Relaxed structures from a DFT study of the midpoint of the slip by 1/2[1-11] on (110) in a random bcc W0.667Ti0.333 alloy

They can include metastable forms and reference structures, such as a clean host or a free molecule. Learned potentials proposed many of the starting structures, and made any amorphous part.

The alloy (Ti24W48), relaxed in r2SCAN with the slip held at 50% of its length:
72
Lattice="7.3217 -5.1772 0 1.8304 10.3544 0 -1.3728 0 13.6183" pbc="T T T"
W 3.216 -1.281 1.23
W 5.098 1.282 1.245
W 1.293 3.883 1.243
Ti 6.918 3.883 1.183
W 6.882 -3.889 1.271
W 5.944 -1.317 1.298
Ti 2.313 1.303 1.258
W 7.779 1.306 1.267
Ti 4.019 3.818 1.272
W 3.171 6.46 1.275
Ti 5.965 6.519 1.3
W 2.357 9.083 1.331
W 5.033 -2.581 3.543
W 1.398 0.006 3.526
W 4.089 0.014 3.524
W 6.88 -0.017 3.544
W 0.454 2.551 3.516
W 3.17 2.63 3.506
Ti 5.923 2.564 3.483
W 2.276 5.185 3.511
Ti 7.792 5.176 3.512
W 1.365 7.761 3.528
Ti 4.134 7.784 3.527
Ti 4.982 5.2 3.567
W 5.936 -1.292 5.739
Ti 2.319 1.319 5.745
W 7.764 1.297 5.741
W 2.322 9.101 5.699
W 6.864 -3.87 5.788
W 3.218 -1.31 5.8
W 5.064 1.281 5.761
Ti 4.114 3.814 5.766
Ti 1.337 3.912 5.757
Ti 6.9 3.859 5.772
W 3.182 6.461 5.766
W 5.954 6.46 5.755
Ti 5.008 -2.566 8.015
Ti 1.39 -0.034 8.029
W 4.136 0.03 7.969
W 6.866 -0.012 7.974
W 0.442 2.572 8
W 3.177 2.575 8.002
W 5.933 2.608 8.037
W 2.301 5.14 8.001
W 5.037 5.201 7.994
Ti 7.771 5.174 8.019
W 4.123 7.75 7.961
Ti 1.415 7.753 7.98
Ti 3.188 -1.318 10.195
W 5.97 -1.262 10.24
W -0.46 1.305 10.213
W 2.31 1.31 10.239
W 5 1.266 10.227
W 1.364 3.875 10.224
Ti 4.109 3.881 10.217
W 6.882 3.868 10.238
W 5.983 6.429 10.228
Ti 0.439 6.462 10.239
Ti 3.233 6.54 10.212
W 2.226 9.086 10.261
W 1.344 -0.007 12.446
W 5.932 2.575 12.421
W 5.052 -2.58 12.473
Ti 4.134 -0.027 12.502
W 6.871 0.021 12.482
W 0.43 2.585 12.465
Ti 3.175 2.558 12.487
Ti 2.255 5.172 12.471
W 5.063 5.209 12.466
W 7.758 5.189 12.519
Ti 1.391 7.79 12.533
W 4.188 7.793 12.503

The alloy (Ti24W48, net moment 1.6 μB), relaxed in r2SCAN with the slip held at 50% of its length:
72
Lattice="7.3217 -5.1772 0 1.8304 10.3544 0 0.4576 -1.2943 13.6168" pbc="T T T"
Ti 5.486 -3.848 1.106
W 1.889 -1.288 1.132
W 4.596 -1.302 1.104
W 7.302 -1.297 1.085
W 0.931 1.277 1.127
Ti 3.676 1.254 1.098
W 6.424 1.274 1.128
W 2.716 3.904 1.132
Ti 5.458 3.894 1.111
Ti 8.287 3.88 1.061
W 1.828 6.43 1.103
W 4.535 6.518 1.122
W 6.852 -3.859 3.512
W 5.932 -1.291 3.532
W 3.213 -1.24 3.508
Ti 7.769 1.206 3.511
W 2.281 1.277 3.518
W 5.025 1.326 3.47
W 1.381 3.808 3.534
W 4.112 3.897 3.521
Ti 6.835 3.906 3.505
W 3.188 6.451 3.525
Ti 5.935 6.532 3.52
Ti 2.295 9.084 3.502
W 7.775 5.162 5.746
W 4.14 7.807 5.709
W 5.039 -2.602 5.807
W 7.765 -2.587 5.757
W 1.362 0.013 5.783
Ti 4.139 0.023 5.77
W 6.898 -0.016 5.776
Ti 5.956 2.545 5.76
Ti 8.748 2.549 5.779
Ti 3.176 2.615 5.783
W 2.282 5.171 5.758
W 5.018 5.173 5.78
Ti 6.838 -3.86 8.007
Ti 3.215 -1.325 8.029
W 5.963 -1.263 7.969
W 2.273 1.277 8.004
W 5.014 1.278 8.003
W 7.766 1.31 8.04
W 4.139 3.846 8.005
W 1.378 3.861 7.982
W 6.868 3.911 7.992
Ti 3.241 6.461 7.978
W 5.954 6.457 7.954
Ti 2.274 9.061 8.003
Ti 5.004 -2.619 10.201
W 1.376 0.009 10.233
W 4.147 0.021 10.248
W 6.845 -0.025 10.245
W 3.198 2.562 10.244
Ti 5.95 2.605 10.239
W 8.712 2.576 10.248
Ti 2.27 5.147 10.25
W 7.797 5.128 10.232
Ti 5.056 5.264 10.215
W 7.794 -2.56 10.263
W 4.062 7.802 10.258
W 6.867 -3.888 12.445
W 3.206 -1.3 12.443
W 7.769 1.288 12.442
Ti 5.954 -1.315 12.48
W 2.287 1.301 12.485
Ti 5.025 1.277 12.474
W 1.377 3.886 12.487
Ti 4.113 3.871 12.48
W 6.872 3.889 12.472
Ti 3.204 6.521 12.496
W 5.973 6.464 12.51
W 2.27 9.105 12.495

The alloy (Ti24W48, net moment 1.4 μB), relaxed in r2SCAN with the slip held at 50% of its length:
72
Lattice="7.3217 -5.1772 0 1.8304 10.3544 0 -0.4576 1.2943 13.6192" pbc="T T T"
Ti 8.298 3.836 1.044
W 4.567 -1.288 1.091
W 7.306 -1.304 1.083
W 0.915 1.281 1.085
Ti 3.686 1.29 1.103
W 6.437 1.302 1.096
W 2.732 3.876 1.096
Ti 5.472 3.9 1.117
W 1.842 6.437 1.103
W 4.546 6.499 1.104
Ti 7.299 6.484 1.12
W 3.69 9.092 1.134
W 5.468 0.015 3.317
Ti 7.321 2.489 3.332
W 1.821 2.579 3.322
W 0.914 5.119 3.349
W 3.655 5.182 3.339
Ti 5.495 7.823 3.341
Ti 1.822 10.37 3.329
W 6.403 -2.542 3.383
W 2.742 0.059 3.369
W 4.572 2.617 3.403
Ti 6.377 5.179 3.443
W 2.734 7.74 3.371
W 1.429 0.018 5.701
W 6.845 0.001 5.736
Ti 2.25 5.259 5.746
W 5.042 -2.617 5.76
W 4.148 -0.06 5.804
W 0.463 2.61 5.764
Ti 3.204 2.594 5.763
W 5.965 2.552 5.756
Ti 5.028 5.137 5.77
Ti 7.835 5.156 5.799
W 1.351 7.776 5.754
W 4.092 7.784 5.769
Ti 6.847 -3.88 8.019
W 3.211 -1.31 7.962
Ti 5.93 -1.266 8.045
Ti 2.312 1.265 8.037
W 5.054 1.317 7.99
W 7.779 1.277 7.995
W 1.359 3.874 8.008
W 4.098 3.857 8.005
W 6.859 3.906 8.046
W 3.208 6.428 8.015
W 5.94 6.495 7.997
Ti 2.324 9.05 7.998
W 5.049 -2.635 10.233
Ti 4.095 -0.027 10.21
W 0.463 2.593 10.232
W 3.229 2.61 10.247
W 5.926 2.561 10.245
W 2.284 5.153 10.237
Ti 5.032 5.194 10.224
W 7.796 5.165 10.243
Ti 1.353 7.737 10.242
Ti 4.139 7.852 10.204
W 1.317 0.034 10.255
W 6.884 0.028 10.273
W 2.278 1.282 12.449
W 6.848 3.87 12.447
W 6.846 -3.84 12.499
W 3.23 -1.294 12.522
W 5.95 -1.3 12.462
Ti 5.033 1.276 12.522
W 7.785 1.294 12.5
W 1.374 3.889 12.498
Ti 4.117 3.875 12.473
Ti 3.212 6.466 12.507
W 5.964 6.474 12.469
Ti 2.279 9.107 12.52

The alloy (Ti24W48), relaxed in r2SCAN with the slip held at 50% of its length:
72
Lattice="7.3217 -5.1772 0 1.8304 10.3544 0 1.3728 0 13.6185" pbc="T T T"
Ti 8.289 3.846 1.048
W 4.577 -1.289 1.104
W 7.305 -1.302 1.105
W 0.922 1.285 1.095
Ti 3.679 1.298 1.133
W 6.44 1.301 1.103
W 2.714 3.883 1.111
Ti 5.463 3.873 1.11
W 1.83 6.446 1.114
W 4.548 6.485 1.116
Ti 7.321 6.488 1.125
W 3.699 9.09 1.151
W 5.465 0.015 3.33
W 1.821 2.561 3.332
Ti 7.312 2.564 3.339
W 3.648 5.177 3.345
Ti 9.164 5.184 3.34
W 2.739 7.766 3.343
Ti 5.497 7.777 3.315
W 6.411 -2.583 3.362
W 2.759 0.013 3.369
W 8.255 -0.015 3.352
W 4.553 2.629 3.369
Ti 6.347 5.187 3.398
W 3.742 9.09 5.547
W 4.603 -1.302 5.607
W 7.265 -1.301 5.568
W 0.9 1.297 5.623
Ti 3.706 1.322 5.627
W 6.481 1.289 5.61
Ti 5.44 3.81 5.605
Ti 2.645 3.886 5.6
Ti 8.307 3.9 5.639
W 4.577 6.441 5.606
W 1.833 6.496 5.603
W 7.306 6.46 5.597
W 5.07 -2.602 7.952
Ti 7.778 -2.563 8.024
Ti 1.338 -0.018 7.975
Ti 4.166 -0.026 8.033
W 6.912 0.01 7.974
W 3.217 2.59 8.005
W 5.913 2.561 8.006
W 8.652 2.615 8.048
W 5.027 5.145 7.99
W 2.287 5.187 7.993
W 7.723 5.185 8.024
Ti 4.161 7.752 7.973
Ti 5.929 -1.326 10.227
W 2.286 1.29 10.245
Ti 3.187 6.451 10.246
Ti 5.98 6.56 10.238
W 6.893 -3.918 10.255
W 3.146 -1.27 10.251
W 8.725 -1.275 10.28
W 5.048 1.3 10.259
W 7.745 1.277 10.253
W 4.112 3.862 10.252
Ti 6.851 3.911 10.266
W 9.629 3.874 10.255
W 8.672 2.574 12.447
W 5.065 -2.588 12.53
W 7.787 -2.59 12.463
W 1.367 0.035 12.498
W 4.11 -0.014 12.45
Ti 6.867 -0.016 12.514
W 3.201 2.598 12.504
Ti 5.929 2.573 12.47
W 2.287 5.183 12.493
Ti 5.036 5.175 12.501
W 7.802 5.181 12.472
Ti 4.114 7.81 12.519

The alloy (Ti24W48), relaxed in r2SCAN with the slip held at 50% of its length:
72
Lattice="7.3217 -5.1772 0 1.8304 10.3544 0 -1.3728 0 13.6165" pbc="T T T"
Ti 8.286 3.839 1.049
Ti 5.487 -3.875 1.128
W 4.582 -1.296 1.106
W 7.301 -1.303 1.111
W 0.922 1.287 1.096
Ti 3.683 1.294 1.124
W 6.438 1.301 1.101
W 2.712 3.889 1.107
Ti 5.469 3.888 1.11
W 1.828 6.444 1.119
W 4.546 6.493 1.116
W 1.871 -1.267 1.156
Ti 3.676 -2.568 3.336
W 5.466 0.007 3.349
W 1.825 2.555 3.338
W 6.413 -2.586 3.378
Ti 0.009 0.015 3.353
W 2.752 0.005 3.369
W 4.554 2.631 3.364
Ti 7.282 2.554 3.351
W 0.929 5.158 3.37
W 3.66 5.185 3.357
Ti 6.37 5.199 3.437
W 2.729 7.765 3.362
W 1.872 -1.261 5.543
W 5.489 -3.878 5.609
W 4.603 -1.31 5.628
W 7.309 -1.298 5.569
W 0.916 1.298 5.633
Ti 3.703 1.305 5.583
W 6.443 1.279 5.606
Ti 5.477 3.823 5.59
Ti 2.696 3.895 5.586
Ti 8.269 3.884 5.612
W 1.815 6.475 5.572
W 4.551 6.465 5.588
W 3.652 -2.613 7.838
Ti 2.794 -0.017 7.843
W 5.556 0.034 7.827
W 1.863 2.555 7.83
W 3.659 5.149 7.829
W 0.941 5.156 7.831
W 6.339 5.183 7.831
Ti 2.759 7.759 7.799
Ti 6.382 -2.565 7.866
Ti -0.042 -0.003 7.889
W 4.575 2.575 7.871
W 7.291 2.624 7.864
Ti 3.173 -1.325 10.245
W 2.264 1.312 10.229
W 1.309 3.868 10.23
Ti 0.41 6.438 10.235
Ti 3.295 6.526 10.208
W 6.046 6.454 10.235
W 2.245 9.047 10.233
W 5.947 -1.253 10.272
W -0.443 1.303 10.267
W 4.941 1.282 10.256
Ti 4.129 3.916 10.253
W 6.931 3.874 10.258
W 5.04 -2.596 12.474
W 1.364 -0.01 12.474
Ti 4.1 -0.018 12.525
W 6.856 0.011 12.503
W 0.459 2.606 12.52
Ti 3.199 2.59 12.473
W 5.924 2.572 12.478
Ti 2.303 5.191 12.508
W 5.061 5.162 12.477
W 7.787 5.202 12.506
Ti 1.352 7.806 12.518
W 4.151 7.76 12.523

The alloy (Ti24W48), relaxed in r2SCAN with the slip held at 50% of its length:
72
Lattice="7.3217 -5.1772 0 1.8304 10.3544 0 0.4576 -1.2943 13.6157" pbc="T T T"
W 4.582 -1.288 1.119
W 7.304 -1.304 1.131
W 0.921 1.295 1.112
Ti 3.694 1.29 1.126
W 6.445 1.28 1.098
Ti 8.279 3.84 1.068
W 2.716 3.896 1.115
Ti 5.471 3.878 1.105
W 1.836 6.444 1.131
W 4.547 6.486 1.123
Ti 5.472 -3.849 1.156
W 1.859 -1.273 1.162
Ti 7.325 -5.16 3.344
Ti 3.668 -2.566 3.338
W 1.832 2.556 3.342
Ti 7.287 2.55 3.342
W 6.411 -2.578 3.383
W 2.748 0.006 3.366
W 5.466 0.01 3.351
W 8.257 -0.02 3.384
W 4.56 2.63 3.362
W 3.663 5.179 3.355
Ti 6.362 5.2 3.428
W 2.731 7.759 3.357
W 1.86 -1.255 5.54
W 5.492 -3.883 5.604
W 4.585 -1.311 5.645
W 7.311 -1.286 5.584
W 0.917 1.314 5.635
Ti 3.695 1.315 5.592
W 6.439 1.274 5.619
Ti 5.483 3.811 5.619
Ti 2.72 3.91 5.615
Ti 8.267 3.856 5.623
W 1.822 6.47 5.587
W 4.554 6.464 5.617
Ti 7.314 -5.177 7.841
W 3.663 -2.6 7.811
Ti 6.386 -2.557 7.83
Ti 2.752 -0.036 7.843
W 5.497 0.028 7.815
W 8.255 -0.018 7.829
W 1.822 2.57 7.832
W 6.406 5.202 7.838
Ti 2.772 7.746 7.805
W 4.556 2.577 7.856
W 7.306 2.605 7.873
W 3.684 5.142 7.856
Ti 4.548 -1.315 10.043
W 5.523 -3.953 10.086
W 7.329 -1.281 10.109
W 1.76 -1.209 10.12
W 6.391 1.224 10.083
W 0.926 1.328 10.068
W 3.67 1.344 10.097
W 2.755 3.856 10.099
Ti 5.508 3.865 10.092
W 8.24 3.882 10.071
Ti 1.809 6.439 10.09
Ti 4.6 6.552 10.085
W 6.893 -3.9 12.484
Ti 5.926 -1.362 12.497
W 3.171 -1.304 12.461
W 2.3 1.326 12.51
Ti 5.025 1.264 12.484
W 7.727 1.291 12.463
W 1.375 3.904 12.466
Ti 4.144 3.916 12.512
W 6.913 3.87 12.461
Ti 3.18 6.516 12.517
W 5.975 6.467 12.504
W 2.287 9.111 12.52
